Relaxed crystal structures

La2SbO (P4/nmm), relaxed in r2SCAN:
{"group": "P4/nmm", "origin": 2, "cell": {"a": 4.728, "c": 9.302}, "sites": [["La", "2a", 0.75, 0.25, 0], ["La", "2c", 0.25, 0.25, 0.344], ["Sb", "2c", 0.25, 0.25, 0.706], ["O", "2c", 0.25, 0.25, 0.0854]]}

LaCuSbO (P4/nmm), relaxed in r2SCAN:
{"group": "P4/nmm", "origin": 2, "cell": {"a": 4.084, "c": 9.853}, "sites": [["La", "2c", 0.25, 0.25, 0.3765], ["Cu", "2a", 0.75, 0.25, 0], ["Sb", "2c", 0.25, 0.25, 0.835], ["O", "2b", 0.75, 0.25, 0.5]]}

La3HgO2 (Immm), relaxed in r2SCAN:
{"group": "Immm", "cell": {"a": 4.357, "b": 5.185, "c": 12.405}, "sites": [["La", "2a", 0, 0, 0], ["La", "4j", 0.5, 0, 0.2779], ["Hg", "2c", 0.5, 0.5, 0], ["O", "4i", 0, 0, 0.1973]]}

La3HgO2 (P-3m1), relaxed in r2SCAN:
{"group": "P-3m1", "cell": {"a": 3.761, "c": 10.711}, "sites": [["Hg", "1a", 0, 0, 0], ["La", "2d", "1/3", "2/3", 0.235], ["O", "2d", "2/3", "1/3", 0.3654], ["La", "1b", 0, 0, 0.5]]}

BaLaO (P4/nmm), relaxed in r2SCAN:
{"group": "P4/nmm", "origin": 2, "cell": {"a": 4.207, "c": 13.278}, "sites": [["Ba", "2c", 0.25, 0.25, 0.3637], ["La", "2c", 0.25, 0.25, 0.9145], ["O", "2a", 0.75, 0.25, 0]]}

BaLaO (P4/nmm), no spin, relaxed in r2SCAN:
{"group": "P4/nmm", "origin": 2, "cell": {"a": 4.201, "c": 13.737}, "sites": [["Ba", "2c", 0.25, 0.25, 0.3596], ["La", "2c", 0.25, 0.25, 0.9172], ["O", "2a", 0.75, 0.25, 0]]}

La4SiO2 (Cmcm), relaxed in r2SCAN:
{"group": "Cmcm", "cell": {"a": 4.017, "b": 12.515, "c": 12.647}, "sites": [["La", "4a", 0, 0, 0], ["La", "4c", 0, 0.4319, 0.25], ["La", "8f", 0, 0.268, 0.6062], ["Si", "4c", 0, 0.1113, 0.25], ["O", "8f", 0, 0.375, 0.0589]]}

La4SiO2 (I4/mmm), relaxed in r2SCAN:
{"group": "I4/mmm", "cell": {"a": 3.817, "c": 20.986}, "sites": [["Si", "2a", 0, 0, 0], ["La", "4e", 0, 0, 0.4274], ["La", "4e", 0, 0, 0.1932], ["O", "4e", 0, 0, 0.311]]}

La2Si (I4/mmm), relaxed in r2SCAN:
{"group": "I4/mmm", "cell": {"a": 4.066, "c": 10.218}, "sites": [["Si", "2a", 0, 0, 0], ["La", "4e", 0, 0, 0.354]]}
